Relaxed surfaces of AsZr7N12Hf6 (P-6m2)

Miller indices refer to the conventional cell with roughly a = 3.2 Å, c = 35.6 Å. A slab's termination, or an adsorbate's site, needn't be the most stable one. Unless it was free, the lattice is the bulk crystal's, which may come from another functional.

A (10-10) slab (4 As, 24 Hf, 48 N and 28 Zr atoms), relaxed in r2SCAN with the first 42 atoms held:
104
Lattice="3.2132 0 0 0 36.0786 0 0 0 27.9859" pbc="T T F"
N 1.607 3.397 12.138
Zr 1.607 7.321 12.138
N 1.607 11.229 12.138
N 1.607 14.126 12.138
Zr 1.607 18.039 12.138
N 1.607 21.952 12.138
N 1.607 24.849 12.138
Zr 1.607 28.758 12.138
N 1.607 32.682 12.138
As 0 0 13.065
Hf 0 4.613 13.065
Hf 0 9.986 13.065
Hf 0 15.355 13.065
Hf 0 20.723 13.065
Hf 0 26.092 13.065
Hf 0 31.466 13.065
Zr 1.607 2.001 13.993
N 1.607 5.881 13.993
N 1.607 8.764 13.993
Zr 1.607 12.678 13.993
N 1.607 16.59 13.993
N 1.607 19.489 13.993
Zr 1.607 23.401 13.993
N 1.607 27.315 13.993
N 1.607 30.198 13.993
Zr 1.607 34.077 13.993
N 0 3.397 14.921
Zr 0 7.321 14.921
N 0 11.229 14.921
N 0 14.126 14.921
Zr 0 18.039 14.921
N 0 21.952 14.921
N 0 24.849 14.921
Zr 0 28.758 14.921
N 0 32.682 14.921
As 1.607 0 15.848
Hf 1.607 4.613 15.848
Hf 1.607 9.986 15.848
Hf 1.607 15.355 15.848
Hf 1.607 20.723 15.848
Hf 1.607 26.092 15.848
Hf 1.607 31.466 15.848
As 0 0 7.049
Zr 1.607 1.9 8.455
Zr 1.607 34.178 8.455
Zr 1.607 12.682 8.676
Zr 1.607 23.397 8.676
N 0 3.346 9.263
N 0 32.733 9.263
N 0 11.229 9.389
N 0 14.135 9.388
N 0 21.944 9.388
N 0 24.85 9.389
As 1.607 0 10.209
Hf 1.607 4.453 10.326
Hf 1.607 31.626 10.326
Hf 1.607 10.079 10.371
Hf 1.607 15.281 10.37
Hf 1.607 20.798 10.37
Hf 1.607 26 10.371
Zr 0 1.94 11.207
N 0 5.815 11.232
N 0 8.788 11.222
N 0 16.568 11.234
N 0 19.511 11.234
N 0 27.291 11.222
N 0 30.264 11.232
Zr 0 34.139 11.207
Zr 0 12.681 11.261
Zr 0 23.397 11.261
Zr 0 2.092 16.781
N 0 5.874 16.791
N 0 8.772 16.792
Zr 0 12.682 16.84
N 0 16.59 16.782
N 0 19.489 16.782
Zr 0 23.396 16.84
N 0 27.306 16.792
N 0 30.205 16.791
Zr 0 33.987 16.781
Zr 1.607 7.325 17.661
N 1.607 11.21 17.699
N 1.607 14.148 17.705
Zr 1.607 18.039 17.656
N 1.607 21.93 17.705
N 1.607 24.868 17.699
Zr 1.607 28.753 17.661
N 1.607 3.387 17.763
N 1.607 32.692 17.763
Hf 0 4.711 18.551
Hf 0 9.918 18.553
Hf 0 15.442 18.552
Hf 0 20.636 18.552
Hf 0 26.161 18.553
Hf 0 31.367 18.551
N 1.607 5.886 19.542
N 1.607 8.771 19.546
N 1.607 16.59 19.533
N 1.607 19.488 19.533
N 1.607 27.307 19.546
N 1.607 30.192 19.542
Zr 0 7.324 20.247
Zr 0 18.039 20.246
Zr 0 28.755 20.247

A (10-11) slab (4 As, 24 Hf, 48 N and 28 Zr atoms), relaxed in r2SCAN with the first 52 atoms held:
104
Lattice="3.2132 0 0 1.6066 36.1857 0 0 0 29.0802" pbc="T T F"
N 1.607 10.839 11.909
Zr 3.213 23.046 11.92
As 1.607 35.758 11.97
N 1.607 13.728 12.132
N 3.213 26.949 12.221
Hf 3.213 4.171 12.325
Zr 1.607 17.629 12.433
N 3.213 29.823 12.443
Hf 3.213 9.529 12.738
N 1.607 21.531 12.734
Zr 3.213 33.691 12.741
Zr 1.607 1.496 13.049
N 1.607 24.419 12.956
Hf 3.213 14.882 13.151
N 1.607 5.364 13.347
Zr 1.607 28.316 13.257
N 1.607 8.239 13.569
Hf 3.213 20.234 13.564
N 1.607 32.228 13.559
Zr 1.607 12.141 13.87
Hf 3.213 25.587 13.977
N 3.213 2.816 14.081
N 1.607 16.041 14.171
Zr 3.213 6.728 14.383
N 1.607 18.932 14.394
Hf 3.213 30.945 14.39
N 3.213 10.625 14.683
Zr 1.607 22.832 14.695
As 3.213 35.544 14.745
N 3.213 13.514 14.906
N 1.607 26.735 14.996
Hf 1.607 3.957 15.099
Zr 3.213 17.415 15.207
N 1.607 29.609 15.217
Hf 1.607 9.315 15.513
N 3.213 21.317 15.508
Zr 1.607 33.477 15.516
N 3.213 24.205 15.731
Zr 3.213 1.282 15.823
Hf 1.607 14.668 15.925
Zr 3.213 28.102 16.031
N 3.213 5.15 16.122
N 3.213 8.025 16.343
Hf 1.607 20.02 16.338
N 3.213 32.014 16.333
Zr 3.213 11.927 16.644
Hf 1.607 25.373 16.751
N 1.607 2.602 16.855
N 3.213 15.827 16.945
Zr 1.607 6.514 17.157
N 3.213 18.718 17.168
Hf 1.607 30.731 17.164
Zr 1.607 2.016 7.644
N 3.213 3.336 8.477
Zr 1.607 12.563 8.566
As 3.213 35.724 8.56
N 3.213 11.062 9.164
N 3.213 13.954 9.39
Zr 1.607 23.245 9.37
Hf 1.607 4.288 9.617
N 3.213 21.736 9.971
Hf 1.607 9.838 10.052
Zr 1.607 33.911 10.054
Zr 3.213 1.591 10.174
N 3.213 24.642 10.201
Hf 1.607 15.018 10.459
N 3.213 5.549 10.603
N 3.213 32.442 10.706
N 3.213 8.481 10.786
Hf 1.607 20.518 10.879
Zr 3.213 12.357 11.147
N 1.607 2.999 11.273
Hf 1.607 25.716 11.285
N 3.213 16.233 11.419
Zr 1.607 6.945 11.542
N 3.213 19.169 11.641
Hf 1.607 31.248 11.682
N 1.607 10.388 17.432
Zr 3.213 22.604 17.531
N 1.607 13.32 17.661
Hf 3.213 3.819 17.784
N 3.213 26.503 17.784
Zr 1.607 17.201 17.931
As 1.607 35.267 17.852
N 3.213 29.381 18.002
Hf 3.213 9.033 18.194
N 1.607 21.075 18.284
Zr 3.213 33.117 18.351
N 1.607 23.999 18.498
Hf 3.213 14.538 18.617
Zr 1.607 27.869 18.763
N 1.607 4.919 18.876
Hf 3.213 19.719 19.026
N 1.607 7.816 19.114
N 1.607 31.77 19.204
Hf 3.213 25.218 19.45
Zr 3.213 6.303 19.699
N 1.607 15.605 19.686
N 1.607 18.497 19.914
Hf 3.213 30.39 19.858
Zr 3.213 16.995 20.51
N 1.607 26.277 20.535
N 1.607 29.141 20.757
Zr 3.213 27.66 21.345

A (10-12) slab (4 As, 24 Hf, 48 N and 28 Zr atoms), relaxed in r2SCAN with the first 46 atoms held:
104
Lattice="3.2132 0 0 0 36.5053 0 0 0 28.2464" pbc="T T F"
N 1.607 29.704 11.799
As 0 35.657 11.779
Zr 0 11.964 11.878
N 0 24.276 11.9
Zr 1.607 6.528 11.978
Hf 1.607 20.057 12.188
Zr 1.607 33.538 12.39
Hf 0 3.71 12.482
N 0 15.83 12.474
Zr 0 28.139 12.496
N 1.607 10.391 12.574
N 0 18.696 12.916
Zr 1.607 0.988 13
N 1.607 13.254 13.015
Hf 1.607 25.363 13.006
N 0 32.017 13.094
Hf 0 9.021 13.301
Zr 0 22.561 13.513
N 1.607 4.822 13.592
Zr 1.607 17.121 13.612
Hf 1.607 30.674 13.825
N 1.607 7.671 14.031
N 0 2.226 14.13
Hf 0 14.327 14.119
N 0 26.43 14.109
N 1.607 20.989 14.209
N 0 29.279 14.549
As 1.607 35.233 14.529
Zr 1.607 11.54 14.628
Zr 0 6.104 14.728
N 1.607 23.852 14.65
Hf 0 19.633 14.938
Zr 0 33.113 15.14
Hf 1.607 3.286 15.232
N 1.607 15.406 15.224
Zr 1.607 27.715 15.246
N 0 9.967 15.324
N 1.607 18.271 15.666
Zr 0 0.564 15.751
N 0 12.83 15.766
Hf 0 24.939 15.756
N 1.607 31.593 15.844
Hf 1.607 8.597 16.051
N 0 4.398 16.342
Zr 1.607 22.137 16.263
Zr 0 16.697 16.362
Zr 1.607 1.927 7.656
N 1.607 13.932 7.878
Zr 0 23.38 8.252
As 1.607 35.89 8.378
N 0 3.18 8.59
Hf 0 14.972 8.654
N 1.607 21.838 8.732
Zr 1.607 12.342 9.246
N 1.607 24.701 9.18
Hf 0 20.552 9.527
Zr 0 33.964 9.727
Hf 1.607 4.04 9.801
N 0 10.781 9.782
N 1.607 16.221 9.758
Zr 0 1.305 10.143
N 1.607 19.142 10.163
N 0 13.644 10.286
Hf 0 25.682 10.33
N 1.607 32.448 10.267
Hf 1.607 9.535 10.646
Zr 0 17.556 10.789
Zr 1.607 22.979 10.81
N 0 5.214 10.889
Hf 0 31.183 11.149
N 1.607 2.622 11.346
N 0 8.131 11.29
Hf 1.607 14.774 11.394
N 1.607 26.819 11.371
N 0 21.413 11.45
Hf 0 30.26 16.539
N 0 7.253 16.799
N 1.607 1.812 16.888
Hf 1.607 13.922 16.937
N 0 20.548 16.929
N 1.607 25.99 16.867
Zr 0 11.041 17.291
N 1.607 28.847 17.295
Zr 1.607 5.682 17.435
N 0 23.441 17.375
Hf 1.607 19.139 17.59
As 0 34.724 17.604
Hf 0 2.949 17.899
Zr 0 27.277 17.944
Zr 1.607 32.544 17.934
N 0 15.033 17.975
N 1.607 9.544 18.106
N 0 17.885 18.418
Hf 1.607 24.577 18.426
Hf 0 8.129 18.71
N 0 31.131 18.67
Zr 1.607 16.347 18.906
N 1.607 3.964 19.067
Hf 1.607 29.706 19.218
N 1.607 6.816 19.515
N 0 25.553 19.588
Zr 0 5.27 19.974
N 0 28.396 20.024
Zr 1.607 26.873 20.5

A (0001) slab (4 As, 24 Hf, 48 N and 28 Zr atoms), relaxed in r2SCAN:
104
Lattice="5.5654 0 0 0 6.4264 0 0 0 51.0786" pbc="T T F"
As 3.605 0.03 7.512
As 0.1 3.243 7.55
Zr 4.629 1.62 9.409
Zr 4.629 4.866 9.409
Zr 1.854 0.03 9.45
Zr 1.881 3.243 9.475
N 0.949 1.671 10.846
N 0.949 4.814 10.846
N 3.687 0.03 10.869
N 3.734 3.243 10.861
Hf 0.018 0.03 12.061
Hf 2.796 1.638 12.102
Hf 5.564 3.243 12.061
Hf 2.796 4.847 12.102
N 1.855 0.03 13.333
N 4.652 1.629 13.342
N 1.867 3.243 13.342
N 4.652 4.856 13.342
Zr 3.719 0.029 14.78
Zr 0.935 1.638 14.782
Zr 3.724 3.243 14.789
Zr 0.935 4.847 14.782
N 1.865 0.029 16.228
N 4.646 1.636 16.229
N 1.863 3.243 16.23
N 4.646 4.849 16.229
Hf 0.009 0.029 17.451
Hf 2.791 1.637 17.452
Hf 0.009 3.243 17.455
Hf 2.791 4.848 17.452
N 3.719 0.029 18.694
N 0.936 1.636 18.694
N 3.719 3.242 18.695
N 0.936 4.849 18.694
Zr 1.864 0.029 20.143
Zr 4.646 1.635 20.143
Zr 1.865 3.242 20.143
Zr 4.646 4.849 20.143
N 3.719 0.029 21.592
N 0.937 1.636 21.592
N 3.719 3.242 21.592
N 0.937 4.849 21.592
Hf 0.009 0.029 22.822
Hf 2.792 1.635 22.823
Hf 0.009 3.242 22.823
Hf 2.792 4.849 22.823
N 1.864 0.029 24.055
N 4.647 1.635 24.055
N 1.865 3.242 24.055
N 4.647 4.849 24.055
Zr 3.72 0.029 25.504
Zr 0.937 1.635 25.504
Zr 3.72 3.242 25.504
Zr 0.937 4.849 25.504
N 1.865 0.029 26.954
N 4.648 1.635 26.954
N 1.865 3.242 26.954
N 4.648 4.848 26.954
Hf 0.01 0.029 28.193
Hf 2.792 1.635 28.193
Hf 0.01 3.242 28.193
Hf 2.793 4.848 28.193
N 3.72 0.029 29.418
N 0.938 1.635 29.418
N 3.72 3.242 29.418
N 0.937 4.848 29.418
Zr 1.865 0.029 30.865
Zr 4.648 1.635 30.866
Zr 1.865 3.242 30.865
Zr 4.648 4.848 30.865
N 3.721 0.029 32.314
N 0.938 1.635 32.314
N 3.721 3.241 32.314
N 0.938 4.848 32.314
Hf 0.011 0.028 33.565
Hf 2.793 1.635 33.565
Hf 0.011 3.241 33.565
Hf 2.793 4.848 33.564
N 1.867 0.027 34.78
N 4.648 1.634 34.781
N 1.866 3.242 34.78
N 4.648 4.849 34.781
Zr 3.722 0.029 36.226
Zr 0.938 1.636 36.224
Zr 3.722 3.24 36.223
Zr 0.937 4.846 36.223
N 1.864 0.03 37.666
N 4.649 1.632 37.672
N 1.864 3.239 37.667
N 4.652 4.847 37.668
Hf 0.022 0.023 38.945
Hf 2.787 1.632 38.942
Hf 0.005 3.235 38.944
Hf 2.793 4.847 38.926
N 0.928 1.63 40.147
N 3.718 0.026 40.162
N 3.709 3.252 40.157
N 0.958 4.839 40.159
Zr 1.867 3.26 41.53
Zr 1.863 0.032 41.594
Zr 4.662 1.623 41.562
Zr 4.647 4.873 41.573
As 3.812 0.253 43.683
As 2.754 4.565 43.658
